Relaxed crystal structures

BaPtC2 (P4/mmm), relaxed in r2SCAN:
{"group": "P4/mmm", "cell": {"a": 4.197, "c": 5.123}, "sites": [["Ba", "1d", 0.5, 0.5, 0.5], ["Pt", "1a", 0, 0, 0], ["C", "2g", 0, 0, 0.3765]]}

Y2PtC (R-3m), relaxed in r2SCAN:
{"group": "R-3m", "cell": {"a": 3.696, "c": 19.938}, "sites": [["Y", "6c", 0, 0, 0.2656], ["Pt", "3b", 0, 0, 0.5], ["C", "3a", 0, 0, 0]]}

Sc2PtC (P63/mmc), relaxed in r2SCAN:
{"group": "P6_3/mmc", "cell": {"a": 3.402, "c": 12.683}, "sites": [["Sc", "4f", "1/3", "2/3", 0.097], ["Pt", "2d", "1/3", "2/3", 0.75], ["C", "2a", 0, 0, 0]]}

ZrPtC (F-43m), relaxed in r2SCAN:
{"group": "F-43m", "cell": {"a": 5.582}, "sites": [["Zr", "4a", 0, 0, 0], ["Pt", "4b", 0.5, 0.5, 0.5], ["C", "4c", 0.25, 0.25, 0.25]]}

ZrPtC (F-43m), relaxed in r2SCAN:
{"group": "F-43m", "cell": {"a": 5.818}, "sites": [["Zr", "4a", 0, 0, 0], ["C", "4b", 0.5, 0.5, 0.5], ["Pt", "4c", 0.25, 0.25, 0.25]]}
